Relaxed structures from a DFT study of randomly placed Si atoms on Mo sites in Mo3Si (Pm-3n); 3.1 per 100 lattice sites, or 4% of the Mo sites

They can include metastable forms, forms that only their symmetry keeps from distorting, and reference structures, such as a clean host or a free molecule. Many lattices were held, and may come from another functional. Learned potentials proposed many of the starting structures, and made any amorphous part.

A periodic cell (138 Mo and 54 Si atoms), relaxed in PBEsol with the lattice free:
192
Lattice="0.0022 -9.7164 -9.693 -0.0043 -9.7194 9.6961 -14.5046 -0.0016 0.0049" pbc="T T T"
Si -4.828 -9.718 -9.683
Si -14.48 -9.699 -9.629
Si -7.261 -12.134 -7.266
Si -2.384 -12.114 -7.27
Mo -10.951 -9.69 -7.281
Mo -8.49 -9.714 -7.27
Mo -6.061 -9.715 -7.267
Mo -3.641 -9.713 -7.27
Mo -1.191 -9.683 -7.263
Si -7.267 -7.299 -7.269
Si -2.401 -7.301 -7.261
Si -13.322 -9.911 -7.154
Si -12.119 -7.32 -7.25
Mo -9.684 -12.152 -6.054
Mo -14.479 -12.143 -6.136
Mo -4.829 -12.148 -6.055
Mo -4.832 -7.293 -6.052
Si -14.496 -7.04 -6.057
Mo -9.676 -7.285 -6.038
Mo -2.403 -13.366 -4.856
Mo -12.093 -10.943 -4.854
Mo -2.418 -10.942 -4.855
Si -9.69 -9.72 -4.864
Si -4.831 -9.72 -4.852
Si -0.014 -9.71 -4.867
Mo -2.408 -6.069 -4.856
Si -9.685 -14.582 -4.833
Si -4.83 -14.577 -4.834
Mo -12.1 -13.391 -4.823
Mo -7.256 -13.364 -4.845
Mo -7.26 -10.935 -4.843
Mo -12.085 -8.512 -4.835
Mo -7.26 -8.505 -4.848
Mo -2.411 -8.511 -4.843
Mo -7.249 -6.075 -4.848
Mo -12.106 -6.05 -4.849
Si -9.675 -4.864 -4.85
Si -4.832 -4.857 -4.842
Mo 0.001 -7.312 -3.704
Mo -14.491 -12.15 -3.64
Mo -9.673 -12.15 -3.634
Mo -4.83 -12.147 -3.637
Mo -9.665 -7.289 -3.623
Mo -4.84 -7.295 -3.635
Si -13.278 -14.448 -2.569
Si -12.094 -16.982 -2.403
Si -2.402 -16.991 -2.416
Mo -10.909 -14.59 -2.414
Mo -8.459 -14.582 -2.432
Mo -6.032 -14.576 -2.418
Mo -3.597 -14.581 -2.42
Mo -1.129 -14.585 -2.4
Si -7.252 -12.155 -2.421
Si -2.394 -12.169 -2.428
Si -12.077 -12.138 -2.418
Mo -13.289 -9.723 -2.426
Mo -10.87 -9.721 -2.418
Mo -8.46 -9.716 -2.429
Mo -6.044 -9.721 -2.423
Mo -3.625 -9.728 -2.42
Mo -1.216 -9.72 -2.444
Si -12.1 -7.287 -2.44
Si -7.25 -7.289 -2.418
Si -2.408 -7.289 -2.438
Mo -13.283 -4.854 -2.419
Mo -10.867 -4.855 -2.417
Mo -8.462 -4.858 -2.422
Mo -6.043 -4.858 -2.42
Mo -3.635 -4.859 -2.419
Mo -1.219 -4.857 -2.421
Si -12.099 -2.418 -2.39
Si -2.406 -2.431 -2.405
Mo -9.671 -17.001 -1.221
Mo -4.836 -17.009 -1.201
Mo -0.025 -17.032 -1.207
Mo -14.497 -12.155 -1.206
Mo -4.826 -12.156 -1.22
Mo -9.672 -12.148 -1.208
Mo -9.675 -7.292 -1.206
Mo -4.826 -7.285 -1.218
Mo 0 -7.313 -1.248
Mo -9.666 -2.422 -1.214
Mo -4.837 -2.422 -1.205
Mo -14.5 -2.386 -1.133
Si -9.704 -19.413 0.017
Mo -7.258 -18.223 0.004
Mo -2.429 -18.213 0.015
Mo -12.098 -18.122 -0.02
Mo -7.253 -15.799 0.004
Mo -2.416 -15.796 0.016
Si -14.487 -14.589 0.013
Si -9.678 -14.571 -0.021
Si -4.827 -14.577 -0.006
Mo -12.097 -13.394 -0.013
Mo -7.254 -13.365 0
Mo -2.407 -13.366 0.002
Mo -12.094 -10.937 0.01
Mo -7.241 -10.94 0.001
Mo -2.426 -10.944 -0.004
Si -9.668 -9.728 0.01
Si -4.831 -9.722 0.016
Si -0.014 -9.732 0.002
Mo -12.096 -8.515 -0.012
Mo -7.246 -8.499 0.004
Mo -2.417 -8.506 -0.009
Mo -12.081 -6.091 0
Mo -7.254 -6.072 0.002
Mo -2.428 -6.079 -0.011
Si -14.501 -4.923 -0.035
Si -9.673 -4.852 0.002
Si -4.832 -4.859 0.002
Mo -12.106 -3.646 0.017
Mo -7.25 -3.642 0.006
Mo -2.402 -3.645 0.02
Mo -12.086 -1.176 0.005
Mo -7.262 -1.215 0.005
Mo -2.397 -1.204 0.006
Si -12.052 -15.761 0.209
Mo -9.693 -16.982 1.208
Mo -4.837 -17.005 1.217
Mo -9.666 -12.158 1.222
Mo -4.83 -12.157 1.206
Mo -0.005 -12.141 1.229
Mo -9.668 -7.296 1.21
Mo -4.828 -7.288 1.206
Mo -0.008 -7.306 1.199
Si -0.013 -2.737 1.207
Mo -9.677 -2.42 1.201
Mo -4.828 -2.425 1.213
Mo -0.015 -16.979 1.268
Mo -10.867 -14.587 2.413
Mo -8.45 -14.576 2.425
Mo -6.052 -14.587 2.424
Mo -3.65 -14.576 2.434
Mo -1.23 -14.575 2.443
Si -12.088 -12.155 2.42
Si -7.238 -12.136 2.426
Si -2.429 -12.13 2.432
Mo -13.312 -9.73 2.428
Mo -10.882 -9.729 2.425
Mo -8.449 -9.725 2.424
Mo -5.985 -9.722 2.427
Si -3.63 -9.667 2.436
Mo -1.272 -9.722 2.425
Si -12.09 -7.314 2.422
Si -7.235 -7.308 2.425
Si -2.418 -7.291 2.42
Mo -13.278 -4.897 2.418
Mo -10.86 -4.875 2.413
Mo -8.456 -4.865 2.43
Mo -6.052 -4.852 2.426
Mo -3.643 -4.857 2.419
Mo -1.222 -4.869 2.407
Si -12.078 -2.456 2.429
Mo -13.297 -14.544 2.456
Mo -9.669 -12.153 3.643
Mo -4.833 -12.149 3.647
Mo -9.665 -7.296 3.626
Mo -4.825 -7.285 3.647
Mo -0.007 -7.309 3.627
Mo -0.016 -12.131 3.655
Mo -7.259 -13.368 4.85
Mo -7.246 -10.94 4.85
Si -9.665 -9.724 4.842
Si -4.835 -9.719 4.842
Mo -7.246 -8.499 4.849
Mo -12.092 -6.1 4.838
Mo -7.257 -6.072 4.849
Si -0.012 -4.857 4.818
Si -0.005 -14.531 4.879
Mo -2.428 -13.36 4.861
Mo -12.085 -13.344 4.864
Mo -12.099 -10.931 4.858
Mo -2.423 -10.934 4.866
Si -0.022 -9.715 4.852
Mo -12.097 -8.522 4.854
Mo -2.426 -8.5 4.853
Mo -2.413 -6.074 4.857
Mo -9.679 -7.292 6.038
Mo -4.831 -12.153 6.074
Mo -14.506 -12.134 6.106
Mo -9.679 -12.145 6.063
Mo -14.499 -7.286 6.062
Mo -4.832 -7.282 6.074
Si -7.254 -12.149 7.272
Mo -13.299 -9.71 7.286
Mo -10.872 -9.709 7.272
Mo -8.461 -9.72 7.283
Mo -6.048 -9.717 7.276
Mo -3.627 -9.711 7.275
Mo -1.218 -9.719 7.303
Si -7.261 -7.284 7.27

A periodic cell (138 Mo and 54 Si atoms), relaxed in PBEsol with the lattice free:
192
Lattice="4.8584 -9.7075 4.8363 14.562 4.8434 -0.0075 -0.0083 4.846 14.502" pbc="T T T"
Mo 9.729 2.405 1.219
Mo 14.567 2.41 1.228
Si 2.426 -2.453 2.414
Si 7.305 -2.442 2.445
Mo 1.225 -0.011 2.424
Mo 3.644 -0.019 2.406
Mo 6.073 -0.014 2.411
Mo 8.499 -0.019 2.428
Mo 10.929 -0.015 2.424
Mo 13.343 -0.006 2.428
Mo 15.775 -0.018 2.427
Si 7.277 2.41 2.392
Si 12.158 2.416 2.436
Mo 13.354 4.834 2.428
Mo 4.861 -2.438 3.631
Mo 14.578 -2.427 3.638
Mo 4.863 2.407 3.608
Mo 9.702 2.421 3.624
Mo 9.73 -2.448 3.694
Mo 14.578 2.412 3.694
Mo 7.278 -8.524 4.833
Mo 7.296 -6.087 4.827
Mo 12.16 -6.092 4.822
Si 4.872 -4.856 4.848
Si 14.582 -4.87 4.813
Mo 16.993 -3.654 4.835
Mo 2.453 -3.649 4.842
Mo 12.175 -3.648 4.829
Mo 2.448 -1.206 4.825
Mo 7.274 -1.201 4.85
Mo 12.146 -1.228 4.84
Mo 17.002 -1.225 4.839
Si 4.852 -0.013 4.835
Si 9.72 -0.014 4.828
Si 14.575 0.002 4.835
Mo 2.43 1.219 4.827
Mo 7.274 1.219 4.829
Mo 12.139 1.204 4.846
Mo 7.286 3.63 4.822
Mo 12.128 3.641 4.84
Si 14.57 4.828 4.832
Si 9.741 -4.825 4.857
Mo 7.278 -3.653 4.851
Mo 4.857 -7.301 6.049
Mo 9.72 -7.299 5.989
Si 9.471 -2.35 6.049
Mo 4.85 2.431 6.032
Mo 9.703 2.415 6.043
Si 14.389 2.421 6.042
Mo 4.871 -2.433 6.085
Mo 14.573 -2.436 6.054
Si 7.307 -7.29 7.232
Mo 8.511 -4.863 7.235
Mo 10.954 -4.88 7.244
Mo 13.372 -4.872 7.239
Mo 15.794 -4.862 7.246
Si 2.337 -2.423 7.195
Si 12.098 -2.443 7.227
Si 16.993 -2.434 7.247
Mo 1.203 0.017 7.241
Mo 3.64 -0.006 7.25
Mo 6.067 0.009 7.247
Mo 8.495 -0.011 7.241
Mo 10.925 -0.011 7.243
Mo 13.352 -0.004 7.237
Mo 15.776 -0.02 7.238
Si 2.422 2.423 7.238
Si 7.277 2.416 7.246
Mo 8.485 4.844 7.247
Mo 10.9 4.857 7.244
Mo 13.33 4.853 7.235
Mo 3.649 -4.851 7.257
Mo 6.079 -4.876 7.252
Si 7.199 -2.439 7.306
Si 12.112 2.42 7.263
Si 4.568 -2.426 8.434
Mo 9.724 -2.439 8.397
Mo 4.851 2.422 8.448
Mo 14.56 2.422 8.394
Mo 14.551 7.29 8.448
Mo 4.86 -7.285 8.454
Mo 14.552 -2.444 8.459
Mo 9.699 2.426 8.466
Si 9.713 -4.854 9.646
Mo 2.413 -1.191 9.643
Si 14.56 0.006 9.646
Mo 16.97 1.193 9.645
Si 14.553 4.843 9.642
Mo 7.295 -6.079 9.653
Si 14.565 -4.86 9.664
Si 4.872 -4.833 9.657
Mo 7.308 -3.654 9.666
Mo 12.134 -3.658 9.657
Mo 16.984 -3.64 9.668
Mo 7.31 -1.211 9.668
Mo 12.136 -1.221 9.653
Mo 16.988 -1.229 9.652
Si 4.866 -0.023 9.66
Si 9.709 -0.022 9.653
Mo 2.416 1.229 9.652
Mo 7.284 1.216 9.666
Mo 12.134 1.202 9.662
Mo 2.415 3.638 9.663
Mo 7.28 3.633 9.667
Mo 12.132 3.636 9.658
Si 9.703 4.85 9.666
Mo 12.122 6.064 9.656
Mo 4.873 -2.423 10.777
Mo 14.549 2.427 10.846
Mo 4.854 -7.273 10.878
Mo 9.722 -2.436 10.869
Mo 14.559 -2.424 10.869
Mo 4.848 2.407 10.868
Mo 9.707 2.412 10.882
Mo 14.55 7.273 10.856
Mo 6.079 -4.852 12.074
Mo 8.502 -4.86 12.085
Mo 10.918 -4.862 12.079
Si 7.284 -2.434 12.074
Si 12.127 -2.435 12.081
Si 16.985 -2.421 12.084
Mo 3.65 -0.007 12.063
Mo 6.091 -0.014 12.075
Mo 8.509 -0.012 12.092
Mo 10.925 -0.008 12.081
Mo 13.347 -0.009 12.076
Mo 15.774 0.009 12.073
Mo 18.21 0.002 12.053
Si 2.416 2.409 12.095
Si 7.278 2.41 12.088
Si 12.142 2.418 12.082
Si 17.014 2.435 12.071
Mo 3.626 4.824 12.083
Mo 6.07 4.836 12.088
Mo 8.495 4.823 12.086
Mo 10.912 4.842 12.084
Mo 13.338 4.844 12.069
Mo 15.766 4.837 12.065
Si 12.131 7.28 12.079
Mo 4.867 -2.431 13.255
Mo 9.712 -2.436 13.307
Mo 14.564 -2.434 13.281
Mo 4.851 2.411 13.281
Mo 9.711 2.404 13.305
Mo 14.57 2.437 13.262
Mo 9.716 7.259 13.301
Mo 14.552 7.257 13.289
Si 9.711 -4.852 14.516
Si 4.823 -4.83 14.506
Mo 7.286 -3.659 14.502
Mo 12.134 -3.656 14.505
Mo 7.289 -1.23 14.511
Mo 12.148 -1.224 14.508
Mo 16.978 -1.207 14.494
Si 4.828 -0.036 14.486
Si 9.714 -0.028 14.535
Si 14.571 0.011 14.498
Mo 2.437 1.138 14.5
Mo 7.273 1.193 14.514
Mo 12.137 1.204 14.507
Mo 16.983 1.276 14.467
Mo 2.417 3.599 14.501
Mo 7.288 3.605 14.507
Mo 12.138 3.618 14.503
Si 9.703 4.829 14.506
Si 4.843 4.854 14.489
Si 14.557 4.853 14.496
Mo 7.284 6.029 14.499
Mo 12.128 6.04 14.513
Mo 12.13 8.464 14.506
Si 14.552 9.668 14.49
Si 16.867 3.628 14.627
Mo 4.849 -2.431 15.698
Mo 14.567 -2.439 15.7
Mo 4.855 2.398 15.716
Mo 9.715 2.413 15.729
Mo 14.567 2.425 15.708
Mo 9.718 -2.447 15.781
Mo 6.049 -4.872 16.922
Si 7.292 -2.458 16.92
Si 12.144 -2.437 16.922
Mo 3.654 -0.028 16.922
Mo 6.068 -0.018 16.93
Mo 8.5 -0.015 16.946
Mo 10.96 -0.013 16.934
Mo 13.437 -0.011 16.923
Si 15.791 -0.005 16.854
Mo 18.153 -0.013 16.914
Si 12.141 2.396 16.934
Si 16.994 2.388 16.929
Mo 4.858 -2.442 18.146
Si 9.712 -2.31 18.134

A periodic cell (138 Mo and 54 Si atoms), relaxed in PBEsol with the lattice free:
192
Lattice="0.0032 -9.6941 -9.6943 0.0017 -9.6923 9.6925 -14.5287 -4.843 0.0006" pbc="T T T"
Mo -9.692 -12.113 -8.463
Mo -4.83 -12.128 -8.489
Mo -13.39 -14.549 -7.253
Mo -10.921 -14.546 -7.266
Mo -8.485 -14.541 -7.27
Si -12.128 -12.134 -7.268
Si -7.255 -12.116 -7.267
Si -2.412 -12.128 -7.265
Mo -6.023 -9.706 -7.271
Mo -3.566 -9.701 -7.265
Si -1.212 -9.638 -7.348
Mo -9.687 -12.128 -6.053
Mo -0.016 -7.269 -6.053
Mo -4.83 -12.128 -6.05
Mo -0.003 -12.139 -6.046
Si -9.677 -9.683 -4.867
Si -4.825 -9.705 -4.85
Si -0.017 -9.706 -4.865
Mo -7.256 -8.491 -4.858
Mo -12.109 -18.174 -4.837
Mo -12.116 -15.763 -4.84
Mo -7.27 -15.75 -4.836
Si -9.696 -14.548 -4.842
Si -4.832 -14.548 -4.835
Mo -2.416 -13.361 -4.831
Mo -12.116 -13.329 -4.85
Mo -7.265 -13.329 -4.841
Mo -12.109 -10.911 -4.849
Mo -7.255 -10.913 -4.841
Mo -2.418 -10.926 -4.849
Mo -2.422 -8.484 -4.844
Mo -2.423 -6.045 -4.837
Mo -9.687 -7.274 -3.662
Mo -9.688 -16.963 -3.616
Mo -4.843 -16.974 -3.623
Mo -9.684 -12.112 -3.636
Mo -4.84 -12.118 -3.619
Mo -0.004 -12.136 -3.631
Mo -4.848 -7.264 -3.641
Mo -0.008 -7.266 -3.638
Mo -13.314 -19.386 -2.421
Mo -10.888 -19.388 -2.411
Mo -8.456 -19.378 -2.413
Si -12.092 -16.963 -2.407
Si -7.269 -16.957 -2.401
Si -2.41 -16.971 -2.436
Mo -13.314 -14.536 -2.434
Mo -10.899 -14.542 -2.415
Mo -8.469 -14.538 -2.416
Mo -6.054 -14.536 -2.411
Mo -3.629 -14.542 -2.413
Mo -1.198 -14.548 -2.421
Si -12.115 -12.113 -2.434
Si -7.249 -12.116 -2.406
Si -2.431 -12.11 -2.409
Mo -13.318 -9.678 -2.429
Mo -10.891 -9.691 -2.432
Mo -8.478 -9.699 -2.432
Mo -6.07 -9.687 -2.426
Mo -3.638 -9.678 -2.41
Mo -1.206 -9.693 -2.438
Si -7.286 -7.255 -2.438
Si -2.422 -7.278 -2.401
Si -12.086 -7.245 -2.436
Mo -1.208 -4.851 -2.424
Mo -6.072 -4.842 -2.433
Mo -3.646 -4.847 -2.427
Mo -14.522 -21.809 -1.203
Mo -14.523 -16.954 -1.222
Mo -9.682 -16.97 -1.151
Mo -4.83 -16.961 -1.207
Mo -14.522 -12.116 -1.222
Mo -9.695 -12.109 -1.222
Mo -4.836 -12.107 -1.159
Mo -14.519 -7.279 -1.213
Mo -9.693 -7.266 -1.216
Mo -4.855 -7.274 -1.227
Mo -12.107 -23.016 0.007
Mo -12.107 -20.596 0.012
Mo -7.245 -20.607 0.002
Si -9.675 -19.37 0.013
Si -4.814 -19.391 0.011
Mo -12.102 -18.177 0.005
Mo -7.246 -18.187 0.007
Mo -2.403 -18.177 0.004
Mo -7.262 -15.755 0.014
Mo -12.106 -15.741 0.006
Mo -2.415 -15.742 -0.003
Si -9.677 -14.532 -0.009
Si -4.841 -14.515 0.006
Si -0.004 -14.538 0
Mo -12.108 -13.311 -0.004
Mo -7.258 -13.318 0.008
Mo -2.42 -13.31 0.018
Mo -12.096 -10.901 -0.007
Mo -7.267 -10.889 0.005
Mo -2.402 -10.839 -0.007
Si -9.682 -9.682 -0.006
Si -4.859 -9.7 0.003
Si -0.021 -9.682 -0.011
Mo -12.107 -8.491 0.001
Mo -7.278 -8.46 -0.003
Mo -12.112 -6.074 0.005
Mo -7.284 -6.054 -0.007
Mo -2.429 -6.122 -0.007
Si -14.509 -4.858 -0.012
Si -4.841 -4.862 -0.009
Si -0.012 -4.865 -0.004
Si -9.7 -4.845 -0.009
Mo -2.418 -3.662 -0.014
Mo -7.274 -3.63 -0.001
Mo -2.404 -1.232 0.01
Si -2.525 -8.479 0.085
Mo -4.828 -16.961 1.21
Mo -0.011 -16.966 1.214
Si -9.667 -16.881 1.204
Mo -14.524 -12.12 1.203
Mo -9.679 -12.109 1.206
Si -4.762 -12.078 1.21
Mo 0.003 -12.107 1.198
Mo -9.698 -7.27 1.221
Mo -4.852 -7.273 1.215
Mo -0.008 -2.439 1.209
Mo -13.315 -19.38 2.421
Mo -10.895 -19.399 2.419
Mo -8.457 -19.397 2.418
Si -12.083 -16.969 2.413
Si -7.262 -16.973 2.42
Si -2.427 -16.947 2.428
Mo -13.301 -14.533 2.409
Mo -10.894 -14.534 2.407
Mo -8.466 -14.537 2.412
Mo -6.044 -14.524 2.413
Mo -3.622 -14.52 2.418
Mo -1.196 -14.529 2.424
Si -12.108 -12.117 2.419
Si -7.24 -12.111 2.415
Si -2.415 -12.075 2.436
Mo -13.313 -9.699 2.426
Mo -10.904 -9.69 2.424
Mo -8.493 -9.683 2.425
Mo -6.081 -9.681 2.42
Mo -3.643 -9.675 2.396
Mo -1.177 -9.676 2.418
Si -12.125 -7.262 2.426
Si -7.265 -7.269 2.426
Si -2.426 -7.282 2.434
Mo -6.067 -4.852 2.429
Mo -3.648 -4.861 2.424
Mo -1.2 -4.872 2.423
Mo -14.521 -16.952 3.629
Mo -9.678 -16.97 3.555
Mo -4.832 -16.966 3.64
Mo -14.521 -12.127 3.633
Mo -9.68 -12.098 3.623
Mo -4.844 -12.098 3.574
Mo -9.693 -7.269 3.641
Mo -4.856 -7.268 3.644
Mo -12.092 -18.192 4.827
Mo -12.09 -15.759 4.822
Mo -7.265 -15.752 4.833
Si -9.679 -14.556 4.83
Si -4.842 -14.514 4.837
Si -0.003 -14.533 4.847
Mo -12.087 -13.317 4.841
Mo -7.269 -13.318 4.838
Mo -2.424 -13.315 4.836
Mo -12.092 -10.892 4.844
Mo -7.257 -10.889 4.84
Mo -2.41 -10.842 4.849
Si -4.813 -9.692 4.83
Si -2.337 -8.488 4.846
Mo -2.43 -6.128 4.85
Si -14.502 -14.542 4.859
Si -9.681 -9.684 4.859
Mo -7.266 -8.467 4.859
Si -0.016 -4.876 4.85
Mo -14.514 -16.95 6.052
Mo -14.511 -12.134 6.062
Mo -9.695 -12.118 6.052
Mo -4.833 -12.101 6.052
Si -10.886 -14.455 7.236
Mo -13.236 -14.545 7.27
Mo -8.535 -14.535 7.261
Si -12.111 -12.115 7.279
Si -7.274 -12.123 7.261
Si -2.413 -12.104 7.263
Mo -6.051 -9.695 7.275
Mo -3.631 -9.684 7.271
Mo -1.187 -9.691 7.28
Mo -9.692 -12.11 8.491
Mo -4.843 -12.12 8.479
